Relaxed structures: Fm-3m HfB12(111) on Fd-3m Ti2C(111)

4 cells of HfB12(111) on 3 of Ti2C(111), with [1-10] along [1-21]; the film is strained by +1.3% and +1.3% in the plane and −0.1% along its normal. The learned potential PET-MAD placed the film on the substrate, for up to three pairs of terminations. DFT then relaxed up to 6 Å on each side of the interface, with the rest of the substrate held and the rest of the film rigid, and the same atoms of each slab alone.

The strained slab of Fm-3m HfB12(111) alone (144 B and 12 Hf atoms), relaxed in r2SCAN+rVV10:
156
Lattice="0 10.5473 0 -9.1342 -5.2736 0 0 0 25.6" pbc="T T F"
B -4.631 -2.37 7.107
B -3.063 -1.657 7.06
B -7.629 0.98 7.058
B -1.251 0.953 7.108
B -1.415 2.668 7.059
B -5.818 3.589 7.106
B -5.982 5.304 7.06
B -0.064 5.543 7.107
B -7.68 -2.322 7.403
B -6.183 -1.612 7.386
B -4.252 0.973 7.403
B -4.384 2.625 7.387
B -8.819 3.61 7.403
B -8.952 5.261 7.391
B -3.111 5.589 7.404
B -1.615 6.302 7.384
B -9.126 -1.469 7.522
B -6.223 0.125 7.511
B -2.791 0.146 7.522
B -7.359 2.783 7.521
B -2.859 3.457 7.51
B -7.426 6.093 7.513
B -4.558 6.44 7.523
B -1.655 8.037 7.512
B -5.378 -2.811 8.647
B -2.461 -1.188 8.641
B -1.26 0.086 8.648
B -7.029 1.45 8.64
B -5.825 2.721 8.646
B -1.31 3.422 8.641
B -0.812 5.1 8.646
B -5.877 6.059 8.641
B -7.131 -3.294 8.739
B -5.368 0.96 8.739
B -2.566 4.613 8.74
B -0.799 8.874 8.739
Hf -7.536 -0.884 9.556
Hf -3.078 1.819 9.555
Hf -7.642 4.45 9.556
Hf -2.969 7.025 9.556
B -5.04 -1.831 10.043
B -0.579 0.868 10.044
B -5.146 3.504 10.043
B -0.473 6.08 10.043
B -8.175 -3.44 10.084
B -3.471 -1.001 10.065
B -4.972 -0.016 10.084
B -8.039 1.637 10.065
B -0.643 2.641 10.065
B -3.609 4.469 10.084
B -5.21 5.277 10.065
B -0.405 7.895 10.083
B -7.58 -2.627 11.529
B -6.115 -1.781 11.53
B -9.13 -1.731 11.529
B -9.13 -0.039 11.528
B -6.116 0.011 11.528
B -3.013 0.01 11.529
B -7.58 0.857 11.53
B -4.563 0.905 11.529
B -1.548 0.856 11.53
B -7.58 2.647 11.529
B -4.563 2.598 11.528
B -1.549 2.647 11.528
B -9.13 3.542 11.529
B -6.115 3.493 11.53
B -3.013 3.494 11.53
B -9.13 5.234 11.528
B -6.116 5.284 11.528
B -3.013 5.284 11.529
B -7.58 6.131 11.53
B -1.548 6.13 11.53
B -4.563 6.179 11.529
B -4.563 7.871 11.528
B -1.549 7.921 11.528
B -3.013 8.767 11.53
B -8.616 -4.415 12.972
B -8.614 -2.63 12.972
B -4.049 -1.779 12.972
B -5.595 -0.883 12.972
B -4.047 0.007 12.972
B -8.616 0.858 12.972
B -1.028 1.754 12.972
B -8.614 2.643 12.972
B -4.049 3.495 12.972
B -5.595 4.391 12.972
B -4.047 5.28 12.972
B -1.028 7.028 12.972
Hf -6.087 1.752 13.653
Hf -1.52 4.389 13.653
Hf -6.087 7.026 13.653
Hf -1.52 9.662 13.653
B -8.122 -1.777 14.321
B -6.578 -0.884 14.321
B -8.122 0.007 14.32
B -3.555 0.86 14.321
B -2.011 1.752 14.321
B -3.555 2.643 14.32
B -8.122 3.497 14.321
B -6.578 4.389 14.321
B -8.122 5.28 14.32
B -3.555 6.134 14.321
B -2.011 7.026 14.321
B -3.555 7.917 14.32
B -7.61 -4.372 15.766
B -7.61 -2.671 15.767
B -4.587 -2.627 15.766
B -6.059 -1.778 15.766
B -3.043 -1.735 15.766
B -6.059 0.006 15.766
B -3.043 -0.034 15.767
B -0.019 0.01 15.766
B -7.61 0.902 15.766
B -4.587 0.857 15.767
B -1.492 0.859 15.766
B -7.61 2.603 15.767
B -4.587 2.647 15.766
B -1.492 2.643 15.766
B -6.059 3.496 15.766
B -3.043 3.539 15.766
B -0.02 3.494 15.767
B -3.043 5.239 15.767
B -6.059 5.28 15.766
B -0.019 5.283 15.766
B -4.587 6.131 15.767
B -1.492 6.133 15.766
B -1.492 7.917 15.766
B -0.02 8.768 15.767
B -7.1 -1.757 17.234
B -8.618 -0.885 17.235
B -7.102 -0.009 17.233
B -2.533 0.88 17.234
B -4.051 1.752 17.235
B -2.535 2.628 17.233
B -7.1 3.517 17.234
B -8.618 4.388 17.235
B -7.102 5.265 17.233
B -2.533 6.153 17.234
B -4.051 7.025 17.235
B -2.535 7.902 17.233
Hf -9.13 -3.51 17.572
Hf -4.563 -0.873 17.572
Hf -9.13 1.764 17.572
Hf -4.563 4.401 17.572
B -6.547 -2.726 18.451
B -1.98 -0.089 18.451
B -6.55 0.944 18.465
B -5.16 1.742 18.46
B -6.547 2.548 18.451
B -1.983 3.581 18.465
B -0.592 4.378 18.46
B -1.98 5.185 18.451
B -6.55 6.218 18.465
B -5.16 7.015 18.46
B -1.983 8.854 18.465
B -0.592 9.652 18.46
